Relaxed point defects in BaSn3O4 (P-62c)

Each is one defect in a periodic cell, named by the atoms that it adds and removes. Nearby atoms may have rearranged, and its site needn't be the most stable one. Unless it was free, the lattice is the bulk crystal's, which may come from another functional.

One interstitial Ga atom (Ba6GaO24Sn18, charge +3), loosely relaxed in r2SCAN:
49
Lattice="7.7079 0 -6.0686 -3.8539 6.6752 -6.0686 3.8539 6.6752 6.0686" pbc="T T T"
Sn 1.869 5.446 -7.709
Sn 5.881 5.445 -7.734
Sn 3.711 9.03 -7.6
O 2.43 4.164 -6.17
O 6.203 2.631 -6.091
O 6.514 6.536 -6.081
O -0.87 6.701 -6.062
O 2.316 9.29 -6.085
O 6.219 10.715 -5.924
Sn 5.786 1.305 -4.567
O 3.856 2.27 -4.597
Sn 3.716 4.311 -4.622
Ba 7.789 4.443 -4.572
Ba 0.044 4.487 -4.587
Sn 5.181 6.871 -4.599
Sn -1.813 7.778 -4.551
Sn 1.882 7.982 -4.569
O 7.856 9.162 -4.569
Ga 6.001 9.323 -4.582
Sn 7.829 11.347 -4.576
O -0.009 8.913 -4.519
Ba 3.538 11.342 -4.538
O 6.212 10.718 -3.233
O 6.195 2.665 -3.068
O 2.437 4.209 -3.079
O 6.516 6.551 -3.106
O -0.91 6.655 -3.059
O 2.343 9.28 -3.048
Ba 7.721 8.813 -1.567
Sn 3.768 9.025 -1.563
O 3.849 11.177 -1.6
Sn -0.06 2.329 -1.508
Ba 3.808 2.265 -1.507
O 0.051 4.463 -1.546
Sn 9.568 5.405 -1.464
Sn 1.919 5.499 -1.504
Sn 5.776 5.521 -1.453
Ba 0.003 8.82 -1.531
Sn 2 12.325 -1.476
O 7.671 4.489 -1.442
O 2.41 4.173 0.01
O 6.657 6.745 -0.024
O 2.434 9.286 -0.019
Sn 5.793 7.86 1.504
Sn 1.945 7.974 1.492
Sn 3.772 4.385 1.563
O 6.67 6.769 3.034
O 2.436 9.262 3.023
O 2.381 4.114 3.098

One interstitial Ga atom (Ba6GaO24Sn18, charge -1), loosely relaxed in r2SCAN:
49
Lattice="7.7079 0 -6.0686 -3.8539 6.6752 -6.0686 3.8539 6.6752 6.0686" pbc="T T T"
Sn 1.929 5.516 -7.613
Sn 5.844 5.659 -7.616
Sn 3.78 8.932 -7.606
O 6.238 2.435 -6.075
O 2.427 4.126 -6.105
O -0.952 6.64 -6.078
O 6.756 6.695 -6.059
O 2.431 9.227 -6.061
O 6.258 10.644 -6.097
Sn 3.767 4.375 -4.555
Ba 7.659 4.428 -4.577
Ba -0.004 4.487 -4.6
Sn -1.767 7.829 -4.557
Sn 1.959 7.88 -4.571
O 0.063 8.924 -4.611
O 3.794 2.241 -4.537
Sn 5.9 7.778 -4.527
O 7.744 8.858 -4.515
Sn 7.681 11.004 -4.549
Ba 3.869 11.146 -4.538
Sn 5.635 1.111 -4.412
O 6.282 10.841 -3.055
O 6.243 2.563 -3.042
O 2.351 4.205 -3.048
O 6.799 6.646 -3.022
O -0.903 6.735 -3.04
O 2.465 9.193 -3.039
Sn -0.006 2.43 -1.553
Sn 1.983 12.156 -1.587
Ba 3.828 2.202 -1.516
O 7.672 4.404 -1.508
O -0.038 4.575 -1.49
Sn 9.553 5.356 -1.507
Sn 1.895 5.511 -1.506
Sn 5.866 5.583 -1.512
Ba 0.083 8.885 -1.514
Ba 7.736 8.893 -1.487
Sn 3.855 8.992 -1.507
O 3.942 11.136 -1.494
O 2.396 4.174 0.002
O 6.756 6.683 0.006
O 2.435 9.171 0.008
Sn 3.788 4.411 1.542
Sn 5.813 7.768 1.518
Sn 1.952 7.866 1.55
O 2.364 4.076 3.022
O 6.694 6.665 3.029
O 2.437 9.241 3.022
Ga 3.765 6.724 5.877

One interstitial Ga atom (Ba6GaO24Sn18, charge -3), loosely relaxed in r2SCAN:
49
Lattice="7.7079 0 -6.0686 -3.8539 6.6752 -6.0686 3.8539 6.6752 6.0686" pbc="T T T"
Sn 5.84 5.607 -7.683
Sn 3.812 8.943 -7.597
Sn 2.019 5.463 -7.538
O 6.587 2.412 -6.308
O 2.492 3.928 -6.075
O 6.708 6.649 -6.105
O -0.985 6.673 -6.058
O 6.267 10.799 -6.093
O 2.458 9.169 -6.047
Ga 7.165 0.534 -5.889
Ba 7.679 4.34 -4.653
Ba 0.027 4.542 -4.695
Sn 3.868 4.218 -4.555
Sn -1.9 7.842 -4.582
Sn 5.887 7.756 -4.55
O 7.722 8.836 -4.581
O 0.057 8.925 -4.592
Sn 7.692 11.028 -4.556
Sn 1.928 7.866 -4.537
Ba 3.846 11.139 -4.529
O 3.846 2.112 -4.442
Sn 5.582 0.732 -3.875
O 6.808 6.622 -3.065
O -0.971 6.755 -3.087
O 2.421 9.266 -3.061
O 6.203 2.556 -2.984
O 2.463 4.199 -3.038
O 6.313 10.783 -3.025
Sn 0.187 2.469 -1.838
O 0.053 4.622 -1.64
Sn 1.968 5.576 -1.559
Sn 3.848 9.027 -1.556
O 7.675 4.437 -1.479
Sn 9.559 5.482 -1.547
Sn 5.865 5.572 -1.545
Ba 0.023 8.906 -1.511
O 3.935 11.161 -1.477
Sn 1.831 12.256 -1.467
Ba 3.797 2.185 -1.433
Ba 7.921 8.782 -1.419
O 2.426 9.174 -0.059
O 2.401 4.223 -0.022
O 6.716 6.666 -0.003
Sn 3.78 4.398 1.538
Sn 1.936 7.845 1.469
Sn 5.793 7.801 1.495
O 2.456 9.274 2.889
O 2.372 4.101 3.036
O 6.499 6.691 3.078

One interstitial Ga atom (Ba6GaO24Sn18, charge -2, atomic moments summing to 0.4 μB), loosely relaxed in r2SCAN:
49
Lattice="7.7079 0 -6.0686 -3.8539 6.6752 -6.0686 3.8539 6.6752 6.0686" pbc="T T T"
Sn 5.876 5.618 -7.654
Sn 2.001 5.446 -7.554
Sn 3.787 8.929 -7.575
O 6.574 2.409 -6.327
O 2.46 3.948 -6.072
O -0.947 6.691 -6.066
O 6.762 6.659 -6.09
O 6.261 10.763 -6.086
O 2.417 9.187 -6.047
Ga 7.177 0.545 -5.93
Ba 0.021 4.543 -4.68
Sn 3.847 4.246 -4.57
Ba 7.662 4.314 -4.633
Sn -1.859 7.835 -4.579
O 7.744 8.846 -4.564
O 0.036 8.941 -4.581
Sn 7.689 11.022 -4.559
O 3.852 2.124 -4.493
Sn 5.924 7.75 -4.536
Sn 1.905 7.876 -4.538
Ba 3.827 11.123 -4.507
Sn 5.497 0.754 -3.925
O -0.953 6.753 -3.078
O 2.428 9.242 -3.058
O 6.213 2.5 -2.993
O 2.457 4.208 -3.046
O 6.829 6.62 -3.043
O 6.314 10.781 -3.03
Sn 0.194 2.471 -1.845
O 0.054 4.615 -1.627
Sn 1.957 5.565 -1.552
O 7.672 4.401 -1.48
Sn 9.546 5.441 -1.516
Sn 5.877 5.569 -1.533
Ba 0.044 8.917 -1.518
Sn 3.851 9.022 -1.548
O 3.932 11.163 -1.489
Sn 1.857 12.267 -1.464
Ba 3.8 2.224 -1.438
Ba 7.912 8.799 -1.433
O 2.417 9.184 -0.063
O 2.381 4.214 -0.013
O 6.739 6.651 0.006
Sn 3.758 4.42 1.539
Sn 5.788 7.79 1.483
Sn 1.956 7.866 1.471
O 2.472 9.284 2.885
O 2.357 4.114 3.038
O 6.512 6.692 3.062

One interstitial Ga atom (Ba6GaO24Sn18, atomic moments summing to 0.5 μB), relaxed in r2SCAN:
49
Lattice="7.7079 0 -6.0686 -3.8539 6.6752 -6.0686 3.8539 6.6752 6.0686" pbc="T T T"
Sn 1.935 5.488 -7.619
Sn 5.855 5.65 -7.611
Sn 3.784 8.938 -7.611
O 6.155 2.557 -6.068
O 2.416 4.16 -6.086
O -0.89 6.646 -6.083
O 6.77 6.675 -6.065
O 2.428 9.218 -6.074
O 6.236 10.729 -6.085
Ba 7.667 4.436 -4.563
Ba 0.016 4.475 -4.595
Sn 1.968 7.876 -4.575
O 0.087 8.932 -4.579
O 7.725 8.852 -4.558
Sn 7.656 10.965 -4.554
Sn 5.635 1.181 -4.487
O 3.778 2.261 -4.538
Sn 3.765 4.392 -4.541
Sn -1.709 7.821 -4.547
Sn 5.885 7.752 -4.545
Ba 3.857 11.131 -4.543
O 6.237 2.535 -3.044
O 2.352 4.169 -3.029
O 6.785 6.648 -3.031
O -0.869 6.707 -3.039
O 2.469 9.169 -3.039
O 6.282 10.793 -3.045
Sn 2.048 12.16 -1.582
Ba 3.844 2.215 -1.519
Sn -0.127 2.428 -1.531
O 7.682 4.41 -1.518
O -0.032 4.523 -1.493
Sn 9.555 5.385 -1.537
Sn 1.895 5.482 -1.499
Sn 5.871 5.58 -1.508
Ba 0.074 8.904 -1.522
Ba 7.681 8.887 -1.49
Sn 3.842 8.967 -1.507
O 3.94 11.111 -1.512
Ga 0.019 0.05 -0.052
O 2.378 4.129 0.001
O 6.772 6.674 0.007
O 2.42 9.185 -0.002
Sn 3.784 4.407 1.515
Sn 5.835 7.76 1.519
Sn 1.932 7.877 1.533
O 2.383 4.099 3.018
O 6.733 6.688 3.04
O 2.365 9.269 3.014

One interstitial Ga atom (Ba6GaO24Sn18, charge +2, atomic moments summing to 0.7 μB), loosely relaxed in r2SCAN:
49
Lattice="7.7079 0 -6.0686 -3.8539 6.6752 -6.0686 3.8539 6.6752 6.0686" pbc="T T T"
Sn 1.898 5.456 -7.657
Sn 5.878 5.482 -7.706
Sn 3.71 9.009 -7.578
O 2.44 4.11 -6.165
O 6.211 2.582 -6.085
O 6.512 6.581 -6.064
O -0.882 6.697 -6.061
O 2.299 9.253 -6.079
O 6.278 10.825 -5.937
Sn 5.79 1.24 -4.565
O 3.843 2.172 -4.591
Sn 3.773 4.247 -4.613
Ba 0.087 4.496 -4.575
Ba 7.751 4.47 -4.58
Sn 5.129 6.95 -4.598
Sn 1.826 7.925 -4.567
O 7.899 9.228 -4.576
Ga 6.016 9.393 -4.573
Sn 7.861 11.411 -4.575
Sn -1.835 7.777 -4.549
O -0.051 8.933 -4.518
Ba 3.525 11.322 -4.549
O 6.291 10.821 -3.21
O 6.21 2.602 -3.062
O 2.435 4.163 -3.075
O 6.516 6.578 -3.121
O 2.325 9.253 -3.056
O -0.914 6.681 -3.043
Ba 7.729 8.795 -1.585
Sn 3.773 9.023 -1.594
O 3.865 11.174 -1.622
Ba 3.809 2.225 -1.512
Sn -0.054 2.33 -1.505
O 0.039 4.472 -1.526
Sn 9.545 5.444 -1.477
Sn 1.93 5.486 -1.528
Sn 5.773 5.528 -1.495
Ba 0.005 8.843 -1.519
Sn 2.011 12.297 -1.47
O 7.661 4.476 -1.441
O 2.383 4.16 -0.002
O 6.63 6.724 -0.037
O 2.467 9.293 -0.028
Sn 5.786 7.839 1.499
Sn 1.939 7.994 1.485
Sn 3.727 4.381 1.555
O 6.642 6.734 3.03
O 2.459 9.272 3.018
O 2.357 4.126 3.104

One interstitial Ga atom (Ba12GaO48Sn36, charge +1), relaxed in r2SCAN:
97
Lattice="-11.5618 -6.6752 0 0 -13.3504 0 -7.7079 0 12.1372" pbc="T T T"
Sn -7.776 -15.613 1.511
Ba -11.562 -15.54 1.514
Sn -5.702 -12.271 1.51
Sn -9.628 -12.151 1.512
Sn -2.048 -12.052 1.532
O -11.551 -11.186 1.513
O -3.904 -11.089 1.515
Sn -11.652 -9.097 1.528
Ba -7.674 -8.905 1.514
Sn -3.943 -8.937 1.521
Sn -1.838 -5.615 1.52
Sn -9.407 -5.538 1.527
Sn -5.763 -5.456 1.52
O -7.645 -4.411 1.512
Ba -3.871 -2.237 1.513
O -13.062 -17.442 3.029
O -9.167 -15.895 3.023
O -12.482 -13.372 3.032
O -4.761 -13.341 3.019
O -9.176 -10.804 3.021
O -13.035 -9.261 3.029
O -5.337 -9.193 3.034
O -8.57 -6.657 3.024
O -5.292 -4.121 3.034
Sn -11.648 -17.725 4.532
O -11.558 -15.586 4.545
Sn -9.668 -14.57 4.546
Sn -5.659 -14.431 4.545
Sn -7.778 -11.031 4.544
O -7.719 -8.886 4.546
Sn -13.501 -7.896 4.532
Sn -9.523 -7.734 4.531
O -3.836 -2.214 4.544
Sn -13.383 -14.451 4.555
Ba -11.55 -11.159 4.558
Ba -3.881 -11.101 4.558
Sn -5.824 -7.872 4.557
Ba -7.666 -4.424 4.557
Sn -3.903 -4.361 4.555
O -13.039 -17.48 6.049
O -13.015 -9.226 6.048
O -8.616 -6.654 6.05
O -9.173 -15.898 6.061
O -12.467 -13.364 6.071
O -4.754 -13.341 6.06
O -9.172 -10.801 6.061
O -5.34 -9.212 6.071
O -5.303 -4.114 6.069
O -15.42 -17.792 7.574
Sn -15.501 -15.647 7.584
Ba -11.582 -15.592 7.562
Sn -13.371 -12.269 7.584
Sn -5.665 -12.265 7.58
Sn -9.652 -12.125 7.582
O -11.549 -11.133 7.573
Sn -11.613 -8.984 7.561
Ba -15.377 -8.904 7.562
Ba -7.713 -8.859 7.563
Sn -9.521 -5.558 7.563
Sn -13.531 -5.465 7.561
Sn -5.794 -5.444 7.584
O -7.689 -4.436 7.573
Sn -7.784 -2.298 7.581
O -13.042 -17.498 9.088
O -16.895 -15.89 9.106
O -12.466 -13.358 9.105
O -16.871 -10.793 9.107
O -9.193 -10.764 9.09
O -13.001 -9.216 9.085
O -16.277 -6.673 9.085
O -8.625 -6.648 9.085
O -9.194 -2.58 9.087
Ba -15.38 -17.773 10.607
O -11.605 -15.606 10.607
Sn -9.746 -14.651 10.587
Sn -17.35 -14.542 10.614
Sn -13.405 -14.426 10.612
Sn -15.474 -11.069 10.613
Ba -11.586 -11.107 10.607
Sn -7.808 -10.923 10.59
O -15.358 -8.921 10.604
O -7.71 -8.835 10.609
Sn -13.474 -7.878 10.599
Sn -17.113 -7.785 10.586
Sn -9.551 -7.72 10.598
Ba -7.694 -4.48 10.608
Sn -11.646 -4.408 10.599
O -16.882 -15.883 12.133
O -12.48 -13.347 12.13
Ga -7.705 -13.347 12.132
O -16.867 -10.807 12.133
O -9.215 -10.743 12.128
O -13.019 -9.198 12.127
O -16.249 -6.664 12.127
O -8.634 -6.671 12.129
O -13.015 -4.138 12.128
O -9.204 -2.612 12.126
